Relaxed structures: I41/amd Sn(101) on P-3m1 Ni2In3(10-10)

6 cells of Sn(101) on 5 of Ni2In3(10-10), with [10-1] along [1-21-3]; the film is strained by +3.1% and −4.0% in the plane and +1.3% along its normal. The learned potential PET-MAD placed the film on the substrate, for up to three pairs of terminations. DFT then relaxed up to 6 Å on each side of the interface, with the rest of the substrate held and the rest of the film rigid, and the same atoms of each slab alone.

The interface (In60Ni40Sn60), relaxed in r2SCAN+rVV10:
160
Lattice="4.3771 5.2639 0 -13.1312 10.5279 0 0 0 40.96" pbc="T T F"
In -2.185 4.986 6.545
In 2.192 4.986 6.545
In -10.939 10.25 6.545
In -6.562 10.25 6.545
In -2.185 10.25 6.545
In -0.002 1.887 7.702
In -8.756 7.151 7.702
In -4.379 7.151 7.702
In -0.002 7.151 7.702
In -8.756 12.415 7.702
Ni -4.374 4.534 7.824
Ni 0.003 4.534 7.824
Ni -8.751 9.798 7.824
Ni -4.374 9.798 7.824
Ni -8.751 15.062 7.824
In -2.188 3.366 9.141
In 2.189 3.366 9.141
Ni -6.565 5.997 9.085
Ni -2.188 5.997 9.085
Ni 2.189 5.996 9.085
In -6.565 8.63 9.141
In -2.188 8.63 9.141
Ni -10.942 11.26 9.085
Ni -6.565 11.26 9.085
In -6.565 13.894 9.141
In 0 0.034 10.339
In -4.377 5.298 10.339
In 0.001 5.298 10.339
In -8.754 10.562 10.339
In -4.377 10.562 10.339
In -2.19 1.847 11.629
Ni -2.187 4.503 11.621
Ni 2.19 4.503 11.621
In -6.567 7.111 11.629
In -2.19 7.111 11.629
Ni -10.941 9.767 11.621
Ni -6.564 9.767 11.621
Ni -2.187 9.767 11.621
In -10.944 12.375 11.629
In -6.567 12.375 11.629
Ni 0 0.744 12.866
In 0 3.402 12.866
Ni -4.377 6.008 12.866
Ni 0 6.008 12.866
In -8.754 8.666 12.866
In -4.377 8.666 12.866
In 0 8.666 12.866
Ni -8.754 11.272 12.866
Ni -4.377 11.272 12.866
In -8.754 13.93 12.866
In -6.566 5.264 14.13
In -2.188 5.264 14.13
In 2.188 5.264 14.13
In -10.943 10.528 14.13
In -6.566 10.528 14.13
In 0 1.862 15.393
Ni -4.377 4.52 15.393
Ni 0 4.52 15.393
In -8.754 7.126 15.393
In -4.377 7.126 15.393
In 0 7.126 15.393
Ni -8.754 9.784 15.393
Ni -4.377 9.784 15.393
In -8.754 12.39 15.393
Ni -8.754 15.048 15.393
In -2.182 3.405 16.642
Ni -6.56 6.011 16.643
Ni -2.207 6.011 16.649
In -6.554 8.671 16.631
In -2.186 8.68 16.623
Ni -6.54 11.269 16.635
In -6.565 13.931 16.637
In 2.194 3.399 16.653
Ni 2.216 6.005 16.662
Ni -10.941 11.263 16.663
In 0.014 0.025 17.939
In -4.385 5.236 17.919
In 0.002 5.311 17.865
In -8.726 10.526 17.881
In -4.353 10.507 17.923
In -6.489 7.091 19.111
In -2.205 7.132 19.102
In -6.54 12.33 19.125
In -2.256 1.823 19.171
Ni -2.195 4.528 19.193
Ni 2.21 4.485 19.189
Ni -10.924 9.739 19.2
Ni -6.53 9.748 19.242
In -10.902 12.313 19.183
Ni -2.196 9.785 19.321
In -0.041 3.365 20.117
In -8.687 8.591 20.223
In -8.733 13.882 20.315
Ni -0.031 6.035 20.436
In -4.347 8.644 20.443
In -0.037 8.691 20.418
Ni -8.672 11.238 20.43
Ni -4.419 6.03 20.537
Ni -4.373 11.238 20.505
Ni 0.038 0.722 20.645
Sn 2.031 5.102 21.729
Sn -2.204 5.332 21.682
Sn -10.746 10.118 21.776
Sn -6.557 10.313 21.814
Sn -6.625 5.349 21.865
Sn 0.702 2.308 22.725
Sn -4.834 12.534 22.829
Sn -8.813 12.115 22.896
Sn -0.025 7.077 22.955
Sn -4.357 7.064 23.053
Sn -8.814 15.105 23.492
Sn -1.956 3.283 23.652
Sn -6.983 8.611 24.324
Sn -2.746 9.334 24.495
Sn 1.423 5.531 25.318
Sn -11.354 11.708 25.303
Sn -7.003 12.484 25.308
Sn -3.225 5.186 25.503
Sn -1.172 7.227 25.913
Sn -9.487 9.43 26.045
Sn -5.158 10.249 26.112
Sn -5.932 6.351 26.169
Sn -0.94 2.338 26.259
Sn -9.642 13.872 26.263
Sn -3.943 3.56 28.021
Sn 0.434 4.437 28.021
Sn -8.32 7.069 28.021
Sn -3.943 7.946 28.021
Sn -12.697 10.578 28.021
Sn -8.32 11.456 28.021
Sn -2.096 5.769 28.995
Sn 2.281 6.646 28.995
Sn -6.473 9.278 28.995
Sn -2.096 10.156 28.995
Sn -10.85 12.788 28.995
Sn -6.473 13.665 28.995
Sn -0.6 3.233 30.831
Sn -4.977 6.743 30.831
Sn -0.6 7.62 30.831
Sn -9.354 10.252 30.831
Sn -4.977 11.129 30.831
Sn -9.354 14.639 30.831
Sn -3.136 4.562 31.876
Sn 1.241 5.44 31.876
Sn -7.513 8.071 31.876
Sn -3.136 8.949 31.876
Sn -11.89 11.581 31.876
Sn -7.513 12.458 31.876
Sn -1.5 2.159 33.629
Sn -5.877 5.668 33.629
Sn -1.5 6.546 33.629
Sn -10.254 9.178 33.629
Sn -5.877 10.055 33.629
Sn -10.254 13.564 33.629
Sn -4.072 3.434 34.582
Sn 0.305 4.311 34.582
Sn -8.449 6.943 34.582
Sn -4.072 7.821 34.582
Sn -12.826 10.453 34.582
Sn -8.449 11.33 34.582

The strained slab of I41/amd Sn(101) alone (Sn60), relaxed in r2SCAN+rVV10:
60
Lattice="4.3771 5.2639 0 -13.1312 10.5279 0 0 0 25.6" pbc="T T F"
Sn -1.851 1.49 6.63
Sn -6.229 4.999 6.628
Sn -1.852 5.877 6.63
Sn -10.607 8.507 6.637
Sn -6.23 9.384 6.631
Sn -10.609 12.892 6.63
Sn -0.047 3.649 7.582
Sn -4.423 7.155 7.582
Sn -0.045 8.035 7.579
Sn -8.799 10.667 7.579
Sn -4.423 11.541 7.581
Sn -8.804 15.05 7.582
Sn -2.786 4.753 9.368
Sn 1.591 5.633 9.367
Sn -7.162 8.263 9.369
Sn -2.783 9.141 9.366
Sn -11.54 11.772 9.368
Sn -7.164 12.648 9.374
Sn -0.971 2.541 10.416
Sn -5.348 6.049 10.417
Sn -0.971 6.927 10.415
Sn -9.724 9.56 10.413
Sn -5.345 10.435 10.415
Sn -9.727 13.947 10.416
Sn -3.852 3.503 12.324
Sn 0.525 4.381 12.324
Sn -8.229 7.013 12.324
Sn -3.852 7.89 12.324
Sn -12.606 10.522 12.324
Sn -8.229 11.399 12.324
Sn -2.005 5.713 13.298
Sn 2.372 6.59 13.298
Sn -6.382 9.222 13.298
Sn -2.005 10.099 13.298
Sn -10.759 12.731 13.298
Sn -6.382 13.609 13.298
Sn -0.509 3.177 15.134
Sn -4.886 6.686 15.134
Sn -0.509 7.564 15.134
Sn -9.263 10.196 15.134
Sn -4.886 11.073 15.134
Sn -9.263 14.582 15.134
Sn -3.044 4.506 16.179
Sn 1.333 5.383 16.179
Sn -7.421 8.015 16.179
Sn -3.044 8.893 16.179
Sn -11.798 11.524 16.179
Sn -7.421 12.402 16.179
Sn -1.408 2.103 17.932
Sn -5.785 5.612 17.932
Sn -1.408 6.489 17.932
Sn -10.162 9.121 17.932
Sn -5.785 9.999 17.932
Sn -10.162 13.508 17.932
Sn -3.981 3.378 18.885
Sn 0.396 4.255 18.885
Sn -8.358 6.887 18.885
Sn -3.981 7.764 18.885
Sn -12.735 10.396 18.885
Sn -8.358 11.274 18.885

The interface (In60Ni40Sn60), relaxed in r2SCAN+rVV10:
160
Lattice="4.3771 5.2639 0 -13.1312 10.5279 0 0 0 40.96" pbc="T T F"
In -6.566 6.995 6.615
In -2.189 6.995 6.615
In 2.188 6.995 6.615
In -10.943 12.258 6.615
In -6.566 12.258 6.615
Ni -2.186 4.425 6.859
Ni 2.191 4.425 6.859
Ni -10.94 9.689 6.859
Ni -6.563 9.689 6.859
Ni -2.186 9.689 6.859
In 0.001 3.392 7.727
In -8.753 8.656 7.727
In -4.376 8.656 7.727
In 0.001 8.656 7.727
In -8.753 13.92 7.727
Ni -0.002 0.707 7.845
Ni -4.379 5.971 7.845
Ni -0.002 5.971 7.845
Ni -8.756 11.235 7.845
Ni -4.379 11.235 7.845
In -6.565 5.263 9.202
In -2.188 5.263 9.202
In 2.189 5.263 9.202
In -10.942 10.527 9.202
In -6.565 10.527 9.202
In -0.001 1.867 10.348
In -8.755 7.131 10.348
In -4.378 7.131 10.348
In -0.001 7.131 10.348
In -8.755 12.395 10.348
Ni -4.375 4.497 10.428
Ni 0.002 4.497 10.428
Ni -8.752 9.76 10.428
Ni -4.375 9.76 10.428
Ni -8.752 15.024 10.428
In -2.188 3.402 11.669
In 2.188 3.402 11.669
Ni -6.566 6.008 11.669
Ni -2.188 6.008 11.669
Ni 2.188 6.008 11.669
In -6.566 8.666 11.669
In -2.188 8.666 11.669
Ni -10.943 11.272 11.669
Ni -6.566 11.272 11.669
In -6.566 13.93 11.669
In 0 0 12.932
In -4.377 5.264 12.932
In 0 5.264 12.932
In -8.754 10.528 12.932
In -4.377 10.528 12.932
In -2.188 1.862 14.196
Ni -2.188 4.52 14.196
Ni 2.188 4.52 14.196
In -6.566 7.126 14.196
In -2.188 7.126 14.196
Ni -10.943 9.784 14.196
Ni -6.566 9.784 14.196
Ni -2.189 9.784 14.196
In -10.943 12.39 14.196
In -6.566 12.39 14.196
In -0.004 3.404 15.436
In -8.748 8.671 15.448
In -4.373 8.694 15.432
In -0.001 8.695 15.42
Ni 0.002 0.743 15.458
Ni -4.345 6.022 15.457
Ni 0.014 6.019 15.45
Ni -8.778 11.27 15.476
Ni -4.365 11.282 15.458
In -8.738 13.915 15.472
In -2.151 5.232 16.712
In 2.193 5.173 16.675
In -6.533 5.315 16.714
In -10.962 10.524 16.74
In -6.562 10.583 16.707
In -0.008 1.874 17.939
In -4.282 7.17 17.908
In 0.063 7.181 17.88
Ni -8.749 9.759 17.949
Ni 0.025 4.545 18.041
Ni -4.323 4.582 18.032
In -8.747 7.132 17.981
Ni -4.336 9.814 17.985
In -8.826 12.359 18.033
Ni -8.775 15.015 18.01
Ni 2.164 6.018 19.048
In -6.479 8.673 19.107
Ni -2.14 6.097 19.161
In -2.066 8.732 19.179
In -6.62 13.896 19.203
In 2.123 3.342 19.348
In -2.142 3.403 19.312
Ni -6.519 6.094 19.259
Ni -6.531 11.289 19.276
Ni -10.944 11.208 19.357
In -0.168 0.179 20.438
In -8.663 10.293 20.448
In -4.262 5.466 20.515
In 0.037 5.609 20.469
In -4.275 10.436 20.506
Sn -6.653 7.057 21.8
Sn -6.592 11.972 21.819
Sn -2.43 7.576 21.911
Sn -10.967 10.947 22.149
Sn -2.34 3.429 22.313
Sn 2.066 4.213 22.345
Sn -9.035 8.61 22.873
Sn -4.973 9.254 23.074
Sn -0.589 1.25 23.338
Sn -5.079 4.687 23.257
Sn -0.607 5.64 23.328
Sn -9.008 12.788 23.331
Sn -3.537 6.718 24.947
Sn -7.619 10.167 24.986
Sn -3.442 11.132 24.954
Sn 0.924 7.586 25.073
Sn 0.969 3.191 25.196
Sn -7.654 14.622 25.208
Sn -10.168 11.531 25.987
Sn -1.668 4.546 26.126
Sn 2.824 5.391 26.073
Sn -6.003 7.932 26.14
Sn -1.724 8.867 26.067
Sn -5.907 12.349 26.106
Sn -0.062 1.989 27.913
Sn -4.439 5.499 27.913
Sn -0.061 6.376 27.913
Sn -8.816 9.008 27.913
Sn -4.439 9.885 27.913
Sn -8.816 13.395 27.913
Sn -2.592 3.321 28.887
Sn 1.785 4.199 28.887
Sn -6.969 6.83 28.887
Sn -2.592 7.708 28.887
Sn -11.346 10.34 28.887
Sn -6.969 11.217 28.887
Sn -1.096 5.172 30.723
Sn 3.281 6.05 30.723
Sn -5.473 8.681 30.723
Sn -1.096 9.559 30.723
Sn -9.85 12.191 30.723
Sn -5.473 13.068 30.723
Sn 0.746 2.992 31.768
Sn -3.631 6.501 31.768
Sn 0.746 7.378 31.768
Sn -8.008 10.01 31.768
Sn -3.631 10.888 31.768
Sn -8.008 14.397 31.768
Sn -1.995 4.098 33.521
Sn 2.382 4.975 33.521
Sn -6.372 7.607 33.521
Sn -1.995 8.485 33.521
Sn -10.749 11.117 33.521
Sn -6.372 11.994 33.521
Sn -0.191 1.863 34.474
Sn -4.568 5.373 34.474
Sn -0.19 6.25 34.474
Sn -8.945 8.882 34.474
Sn -4.568 9.759 34.474
Sn -8.945 13.269 34.474
